Relaxed structures: AlP0.375Sb0.625/In0.1875Ga0.8125As on GaAs0.75Sb0.25(001)

Each layer is strained to the substrate's lattice, and an alloy is one quasirandom cell.

Bulk AlP0.375Sb0.625, strained in its (001) plane (AlP0.375Sb0.625), relaxed in r2SCAN+rVV10:
{"group": "Pm", "cell": {"a": 8.154, "b": 8.154, "c": 12.022, "beta": 90.0}, "sites": [["Al", "1a", 0.2535, 0, 0.3116], ["Al", "1a", 0.2699, 0, 0.8213], ["Al", "1a", 0.7267, 0, 0.8259], ["Al", "1a", 0.7502, 0, 0.3317], ["Al", "1b", 0.2499, 0.5, 0.806], ["Al", "1b", 0.2677, 0.5, 0.3004], ["Al", "1b", 0.7283, 0.5, 0.3202], ["Al", "1b", 0.7504, 0.5, 0.8114], ["Al", "2c", 0.0019, 0.2276, 0.5513], ["Al", "2c", 0.0214, 0.249, 0.0801], ["Al", "2c", 0.4823, 0.2311, 0.0668], ["Al", "2c", 0.4961, 0.2493, 0.5383], ["P", "1a", 0.0076, 0, 0.4287], ["P", "1a", 0.493, 0, 0.9462], ["P", "1a", 0.4947, 0, 0.4301], ["P", "1b", 0.4902, 0.5, 0.4304], ["P", "2c", 0.2585, 0.2445, 0.1953], ["Sb", "1a", 0.0034, 0, 0.9435], ["Sb", "1b", 0.0052, 0.5, 0.4318], ["Sb", "1b", 0.0056, 0.5, 0.9448], ["Sb", "1b", 0.4951, 0.5, 0.9443], ["Sb", "2c", 0.2558, 0.2423, 0.6807], ["Sb", "2c", 0.7427, 0.2428, 0.6806], ["Sb", "2c", 0.7456, 0.2441, 0.1928]]}

Bulk In0.1875Ga0.8125As, strained in its (001) plane (In0.1875Ga0.8125As), relaxed in r2SCAN+rVV10:
{"group": "Pmm2", "cell": {"a": 8.154, "b": 8.154, "c": 11.409}, "sites": [["As", "2e", 0.261, 0, 0.6948], ["As", "2e", 0.2628, 0, 0.1924], ["As", "2f", 0.2518, 0.5, 0.1851], ["As", "2f", 0.2626, 0.5, 0.6927], ["As", "2g", 0, 0.25, 0.4223], ["As", "2g", 0, 0.2609, 0.9304], ["As", "2h", 0.5, 0.2499, 0.942], ["As", "2h", 0.5, 0.2516, 0.4398], ["Ga", "1b", 0, 0.5, 0.0614], ["Ga", "1c", 0.5, 0, 0.0633], ["Ga", "1c", 0.5, 0, 0.5636], ["Ga", "1d", 0.5, 0.5, 0.0627], ["Ga", "1d", 0.5, 0.5, 0.563], ["Ga", "4i", 0.2561, 0.252, 0.8149], ["Ga", "4i", 0.2563, 0.2521, 0.3101], ["In", "1a", 0, 0, 0.0624], ["In", "1a", 0, 0, 0.5624], ["In", "1b", 0, 0.5, 0.5623]]}

A superlattice of the two layers (24 Al, 24 As, 20 Ga, 4 In, 11 P and 13 Sb atoms), relaxed in r2SCAN:
96
Lattice="8.1544 0 0 0 8.1544 0 0 0 35.1355" pbc="T T T"
Al 3.928 0.032 0.77
Al 3.927 4.046 0.809
Al 0.168 4.077 0.822
Al 0.167 8.153 0.815
Sb 6.103 0.025 2.246
P 2.067 0.021 2.274
P 2.06 4.056 2.291
Sb 6.111 4.052 2.262
Al 2.14 6.119 3.585
Al 2.054 2.036 3.677
Al 5.966 6.12 3.824
Al 6.116 2.035 3.911
P 0.053 2.037 5.113
P 4.03 2.038 5.114
P 3.995 6.117 5.124
Sb 0.038 6.118 5.208
Al 4.045 0.006 6.442
Al 4.045 4.071 6.443
Al 0.017 0.198 6.619
Al 0.017 3.88 6.618
Sb 2.09 0.067 8.177
Sb 6.055 0.063 8.174
Sb 2.091 4.011 8.182
Sb 6.054 4.016 8.178
Al 2.036 6.12 9.701
Al 6.127 6.119 9.76
Al 2.198 2.035 9.89
Al 5.925 2.036 9.937
Sb 0.025 2.039 11.378
P 4.02 2.028 11.389
Sb 0.048 6.121 11.391
Sb 4.043 6.127 11.365
Al 3.937 3.921 12.831
Al 3.945 0.159 12.874
Al 0.175 0.012 13.04
Al 0.174 4.072 13.031
P 2.117 0.056 14.431
Sb 6.083 0.062 14.425
P 2.133 4.032 14.396
Sb 6.058 4.026 14.377
Al 2.226 6.107 15.679
Al 2.078 2.063 15.847
Al 5.891 6.103 15.93
Al 6.117 2.069 16.103
P 0.073 2.138 17.246
Sb 0.043 6.029 17.168
P 4.033 2.041 17.306
P 3.989 6.116 17.311
Ga 4.033 0.013 18.648
Ga 4.036 4.064 18.644
In 0.036 0.108 18.768
Ga 0.044 3.972 18.759
As 6.073 4.05 20.082
As 2.175 0.013 20.238
As 5.978 0.012 20.158
As 2.086 4.049 20.161
Ga 6.058 6.095 21.519
Ga 2.121 2.049 21.609
Ga 6.028 2.049 21.557
Ga 2.096 6.094 21.568
As 8.141 2.035 22.844
As 8.144 6.113 22.84
As 4.087 2.048 23.103
As 4.088 6.101 23.055
Ga 4.083 4.085 24.498
In 8.151 4.075 24.465
Ga 4.083 8.143 24.506
In 8.151 8.152 24.467
As 2.14 4.079 25.985
As 6.016 4.08 25.984
As 2.126 8.15 26.009
As 6.03 8.15 26.009
Ga 2.095 2.053 27.404
Ga 6.064 2.053 27.39
Ga 2.094 6.099 27.407
Ga 6.065 6.099 27.394
As 8.147 2.126 28.72
As 8.146 6.027 28.716
As 4.092 2.036 28.882
As 4.091 6.116 28.883
Ga 8.142 4.081 30.219
In 8.135 8.149 30.233
Ga 4.095 4.076 30.289
Ga 4.097 8.153 30.3
As 2.024 4.081 31.633
As 6.136 4.081 31.714
As 2.113 8.148 31.721
As 6.045 8.149 31.807
Ga 2.033 2.057 33.051
Ga 2.054 6.094 33.076
Ga 6.122 2.058 33.168
Ga 6.11 6.095 33.193
As 0.064 2.042 34.538
As 4.015 2.061 34.503
As 0.068 6.112 34.543
As 4.019 6.094 34.562
